Relaxed point defects in Ca3Ti2O7 (Cmc21)

Each is one defect in a periodic cell, named by the atoms that it adds and removes. Nearby atoms may have rearranged, and its site needn't be the most stable one. Unless it was free, the lattice is the bulk crystal's, which may come from another functional.

Na in place of one Ca atom (Ca23NaO56Ti16, charge +1), loosely relaxed in r2SCAN:
96
Lattice="0 0 10.9018 9.6924 2.7029 5.4509 0 10.8114 5.4509" pbc="T T T"
Ca 0.094 4.016 2.709
Ti 1.965 1.346 2.926
O 0.002 1.706 3.028
O 1.596 5.225 4.103
O 2.065 2.519 4.525
Ca 0.046 1.372 5.465
O 3.823 4.385 5.538
Ca 0.057 6.752 5.497
O 5.87 1.697 5.655
Ti 1.93 4.056 5.67
Ti 1.998 9.463 5.666
Ca 3.623 1.309 5.762
Ca 6.06 4.027 5.848
Ca 3.634 6.727 5.829
O 8.069 2.921 6.802
O 1.656 5.616 6.827
O 1.68 10.98 6.872
O 2.169 2.917 7.234
O 2.135 8.314 7.242
O 7.582 5.653 7.267
Ca 0.061 9.486 8.1
Ca 0.055 4.051 8.21
O 5.922 9.167 8.205
O 5.882 3.74 8.297
O 3.843 6.455 8.284
Ti 2.022 1.37 8.398
O 0.012 1.691 8.449
Ti 7.799 4.113 8.368
Ti 1.943 6.758 8.4
O 0.005 7.122 8.456
Ti 7.816 9.279 8.477
Ca 3.664 9.497 8.542
Ca 3.657 4.122 8.57
Ca 6.045 6.764 8.597
O 3.799 11.828 8.6
Ca 5.998 12.242 8.722
O 8.114 2.454 9.493
O 8.097 7.846 9.509
O 1.663 5.196 9.551
O 1.575 10.569 9.589
O 7.49 10.658 9.829
O 2.201 2.513 9.934
O 7.542 5.162 9.99
O 2.131 7.894 9.973
Ca 0.079 1.324 10.904
O 5.801 1.709 10.923
Ca 0.074 6.654 10.876
O 3.856 4.451 11.024
O 5.877 7.116 10.983
O 3.831 9.756 11.005
Ti 2.015 4.015 11.12
Ti 1.97 9.465 11.121
Ti 7.807 12.16 11.111
O 0.027 3.685 11.209
Ti 7.77 6.701 11.19
O 9.69 11.81 11.162
Na 3.616 1.213 11.284
O 9.675 6.392 11.255
Ca 3.64 6.75 11.325
Ca 6.083 9.433 11.318
Ca 6.052 4.034 11.369
O 8.036 2.87 12.243
O 8.05 8.315 12.236
O 1.664 5.594 12.29
O 1.632 10.99 12.274
O 7.564 10.974 12.615
O 2.171 2.904 12.711
O 7.5 5.606 12.698
O 2.172 8.315 12.698
O 3.859 11.807 13.633
Ca 0.124 9.553 13.705
O 5.865 3.733 13.778
O 3.82 6.453 13.784
Ti 1.914 6.767 13.841
O 5.878 9.11 13.756
Ti 7.796 9.451 13.833
Ti 7.813 4.02 13.857
Ca 6.076 12.228 13.855
Ca 3.631 4.125 14.036
Ca 3.661 9.504 14.018
Ca 6.054 6.782 14.07
O 8.059 2.494 14.981
O 8.066 7.887 14.982
O 1.702 10.632 15.021
O 7.6 5.177 15.422
O 2.078 7.89 15.41
O 7.545 10.615 15.367
O 3.845 9.628 16.441
Ti 7.908 12.198 16.428
Ti 7.817 6.731 16.546
O 5.89 6.994 16.47
Ca 6.057 9.323 16.636
O 9.613 11.657 16.812
O 6.245 11.574 17.428
O 8.059 8.411 17.664
O 9.624 9.91 19.303

Na in place of one Ca atom (Ca23NaO56Ti16, atomic moments summing to 0.9 μB), loosely relaxed in r2SCAN:
96
Lattice="0 0 10.9018 9.6924 2.7029 5.4509 0 10.8114 5.4509" pbc="T T T"
Ca 0.007 4.074 2.743
Ti 1.923 1.353 2.936
O 1.649 5.194 4.076
O 2.186 2.49 4.499
Ca 0.004 6.707 5.437
Ca 0.01 1.32 5.459
O 5.867 1.678 5.565
O 3.842 4.396 5.563
O -0.001 3.675 5.73
Ti 1.931 4.035 5.667
O 0.002 9.047 5.733
Ti 1.903 9.488 5.666
Ca 3.635 1.322 5.884
Ca 6.079 4.006 5.863
Ca 3.624 6.718 5.856
O 8.042 2.877 6.835
O 1.635 5.609 6.805
O 1.656 10.985 6.835
O 2.158 2.907 7.22
O 7.54 5.614 7.212
O 2.168 8.305 7.217
Ca 0.001 4.095 8.16
Ca 0.004 9.493 8.164
O 5.867 3.736 8.283
O 3.838 6.416 8.278
O 5.858 9.122 8.266
O 3.827 11.847 8.252
Ti 1.879 1.351 8.42
Ti 7.785 4.058 8.388
Ti 1.936 6.765 8.381
Ti 7.757 9.469 8.407
O 9.689 4.442 8.506
O 0.006 7.14 8.476
Ca 3.639 4.09 8.563
Ca 6.062 6.796 8.582
Ca 3.623 9.524 8.563
O 8.062 2.501 9.543
O 1.648 5.203 9.533
O 8.057 7.902 9.525
O 1.63 10.608 9.539
O 2.127 2.518 9.938
O 7.516 5.203 9.946
O 2.177 7.908 9.944
O 7.538 10.595 9.944
Ca 0 6.733 10.887
Na 0.004 1.353 10.981
O 5.86 1.676 11.003
O 3.838 4.373 10.997
O 5.857 7.111 10.999
O 3.838 9.819 11.002
Ti 1.933 4.05 11.119
Ti 7.755 6.738 11.125
Ti 1.941 9.453 11.114
Ti 7.789 12.191 11.121
O 0.008 9.084 11.209
Ca 3.621 1.304 11.273
Ca 6.068 3.993 11.305
Ca 3.637 6.706 11.287
Ca 6.062 9.428 11.304
O 1.654 5.617 12.248
O 8.051 2.909 12.257
O 8.062 8.311 12.26
O 1.661 11.014 12.271
O 2.144 2.912 12.671
O 7.515 5.611 12.662
O 2.19 8.314 12.67
O 7.537 11.011 12.669
O 5.865 3.715 13.738
O 3.841 6.398 13.719
O 5.86 9.134 13.73
O 9.689 4.436 13.841
Ti 7.769 9.473 13.833
O 3.832 11.87 13.764
Ti 7.772 4.043 13.867
Ti 1.952 6.769 13.851
O 0.003 7.117 13.891
Ca 3.635 4.08 14.037
Ca 6.062 6.811 14.012
Ca 3.633 9.536 14.032
Ca 6.075 12.229 14.018
O 8.023 2.475 14.96
O 8.05 7.904 14.981
O 1.662 10.581 14.965
O 7.529 5.224 15.377
O 2.158 7.891 15.392
O 7.539 10.602 15.403
O 5.85 7.099 16.448
O 3.826 9.79 16.452
Ti 7.739 6.751 16.565
Ti 7.764 12.152 16.569
O 9.686 6.483 16.651
Ca 6.054 9.428 16.746
O 8.039 8.314 17.705
O 7.532 11.023 18.13
Ca 9.691 12.186 19.078
Ca 6.052 12.196 19.492

Na in place of one Ca atom (Ca53NaO126Ti36, charge -1), relaxed in r2SCAN:
216
Lattice="9.6924 8.1086 5.4509 -9.6924 8.1086 5.4509 0 0 16.3528" pbc="T T T"
O -0.006 1.731 3.016
Ca -3.629 4.096 3.141
Ca 3.639 4.1 3.148
O -1.623 5.193 4.071
O 1.632 5.205 4.08
O -2.166 2.494 4.503
O 2.129 2.503 4.513
Ca 0.012 1.33 5.429
Ca 0.004 6.737 5.447
O -3.826 4.398 5.557
O 3.834 4.391 5.554
O -5.86 6.992 5.556
O 5.863 7.093 5.556
Ti 1.926 4.043 5.674
Ti -1.926 4.054 5.679
Ti -7.724 6.785 5.684
Ti 7.784 6.753 5.679
O -0.004 3.677 5.759
Ca -3.638 6.725 5.873
Ca 3.636 6.712 5.859
O -1.633 5.621 6.803
O 1.634 5.619 6.804
O -8.056 8.3 6.835
O 8.062 8.322 6.798
O -2.17 2.917 7.229
O 2.17 2.918 7.229
O -2.153 8.319 7.232
O 2.177 8.32 7.227
Ca 0.005 4.082 8.176
Ca 0.002 9.487 8.165
O -3.832 6.425 8.288
O 3.838 6.417 8.281
O 5.863 9.13 8.281
O -3.832 11.824 8.279
O 3.835 11.835 8.287
Ti -1.923 6.764 8.405
Ti 1.933 6.76 8.401
O -5.869 9.129 8.434
Ti -7.724 9.462 8.373
Ti 7.783 9.466 8.402
Ti -1.925 12.167 8.401
Ti 1.927 12.169 8.411
O 0.002 1.738 8.47
O 0.005 7.145 8.475
O -0.004 12.55 8.454
Ca -3.631 4.104 8.592
Ca 3.636 4.103 8.586
Ca -6.062 6.803 8.592
Ca 6.062 6.814 8.585
Ca -3.639 9.51 8.573
Ca 3.638 9.514 8.586
O -1.628 5.197 9.527
O 1.637 5.199 9.528
O -8.073 7.898 9.543
O 8.059 7.896 9.527
O -1.63 10.601 9.522
O 1.63 10.598 9.52
O 2.172 2.496 9.945
O -2.164 2.492 9.951
O -2.163 7.898 9.954
O 2.176 7.9 9.95
O -2.164 13.3 9.951
O 2.135 13.291 9.952
Ca 0.007 1.324 10.901
Ca 0.008 6.735 10.901
Ca 0.009 12.154 10.899
O -3.828 4.391 11.007
O 3.837 4.399 11.001
O -5.862 7.08 11.016
O 5.858 7.103 11.006
O -3.826 9.803 11.009
O 3.835 9.816 11.003
Ti 1.936 4.048 11.132
Ti -1.921 4.052 11.132
Ti -7.772 6.759 11.121
Ti 7.762 6.755 11.13
Ti -1.926 9.461 11.125
Ti 1.934 9.46 11.128
O 0.005 3.669 11.193
O 0.004 9.076 11.193
O -0.004 14.491 11.193
Ca -3.632 6.71 11.313
Ca 3.635 6.713 11.315
Ca -6.061 9.407 11.265
Ca 6.06 9.419 11.313
Ca -3.632 12.121 11.316
Ca 3.636 12.147 11.314
O -1.628 5.618 12.248
O 1.637 5.616 12.25
O -1.628 11.023 12.25
O -8.061 8.319 12.253
O 8.063 8.32 12.25
O 1.633 11.023 12.251
O -2.158 2.917 12.677
O 2.176 2.914 12.675
O -2.165 8.32 12.675
O 2.174 8.322 12.673
O -2.167 13.725 12.679
O 2.149 13.722 12.687
Ca 0.012 4.068 13.635
Ca 0.003 9.487 13.62
Ca 0.01 14.898 13.618
O -3.829 6.415 13.727
O 3.837 6.42 13.725
O -5.858 9.118 13.723
O 5.861 9.124 13.729
O -3.832 11.822 13.729
O 3.834 11.828 13.734
Ti -7.758 9.464 13.845
O 0.012 1.726 13.921
Ti -1.924 6.759 13.855
Ti 1.931 6.753 13.859
O 0.003 7.147 13.914
Ti 7.769 9.463 13.853
Ti -1.927 12.167 13.856
Ti 1.927 12.173 13.851
O -0.004 12.547 13.926
Ca -3.63 4.097 14.045
Ca 3.638 4.105 14.044
Ca -6.059 6.8 14.032
Ca 6.059 6.809 14.044
Ca -3.632 9.508 14.029
Ca 3.633 9.51 14.04
O -1.627 5.197 14.972
O 1.635 5.202 14.975
O -8.055 7.903 14.975
O 8.062 7.897 14.973
O -1.63 10.599 14.974
O 1.63 10.601 14.975
O -2.16 2.491 15.401
O 2.19 2.502 15.392
O -2.167 7.894 15.402
O 2.17 7.902 15.399
O -2.174 13.301 15.405
O 2.162 13.299 15.406
Ca 0.012 6.718 16.347
Ca -0.001 12.135 16.35
Ca 0.033 1.324 16.358
O -5.857 7.086 16.442
O -3.832 9.801 16.436
O -3.827 4.391 16.453
O 3.832 4.444 16.451
O 5.862 7.112 16.452
O 3.834 9.803 16.455
O 0.007 3.671 16.633
Ti -1.912 4.048 16.581
Ti 1.972 4.02 16.586
Ti -7.765 6.759 16.584
Ti 7.76 6.75 16.581
O -0.002 9.07 16.647
Ti -1.933 9.454 16.583
Ti 1.926 9.461 16.578
Ca -6.059 9.402 16.745
O -0.008 14.472 16.655
Ca -3.632 6.704 16.766
Ca 3.635 6.733 16.773
Ca 6.063 9.421 16.773
Ca -3.635 12.112 16.769
Ca 3.634 12.123 16.769
O -1.628 5.618 17.698
O 1.638 5.62 17.703
O -8.067 8.312 17.697
O 8.064 8.317 17.699
O -1.634 11.023 17.697
O 1.63 11.023 17.7
O -2.163 2.919 18.127
O -2.181 8.325 18.131
O 2.173 8.325 18.125
O -2.179 13.724 18.13
O 2.161 13.726 18.13
O 2.143 2.943 18.162
Ca 0.019 4.071 19.068
O -5.857 9.09 19.107
Ca 0.002 9.484 19.077
Ca 0.003 14.892 19.076
O -3.828 6.413 19.182
O 3.837 6.419 19.188
O 5.867 9.127 19.181
O -3.835 11.807 19.184
O 3.835 11.825 19.179
Ti -1.925 6.758 19.306
Ti 1.928 6.754 19.296
Ti -7.722 9.463 19.328
Ti 7.783 9.463 19.309
Ti -1.932 12.159 19.31
Ti 1.927 12.171 19.307
O 0.001 7.146 19.362
O -0.005 12.55 19.37
Ca -6.053 6.789 19.495
Ca 6.062 6.81 19.5
Ca -3.656 9.493 19.519
Ca 3.638 9.506 19.499
O -8.049 7.893 20.428
O 8.062 7.898 20.424
O -1.62 10.599 20.421
O 1.635 10.604 20.424
O 2.17 7.9 20.848
O -2.156 7.887 20.855
O -2.183 13.296 20.857
O 2.164 13.3 20.853
Ca 0.002 12.132 21.801
O -3.794 9.792 21.909
O 3.839 9.801 21.906
Ti -1.947 9.462 22.031
Ti 1.923 9.454 22.029
O 0.014 9.075 22.096
O -0.004 14.474 22.088
Na -6.025 9.381 22.215
Ca 6.064 9.411 22.219
Ca -3.655 12.093 22.221
Ca 3.635 12.116 22.218
O -1.627 11.023 23.154
O 1.638 11.022 23.152
O -2.174 13.729 23.578
O 2.17 13.726 23.576
Ca 0.01 14.899 24.526
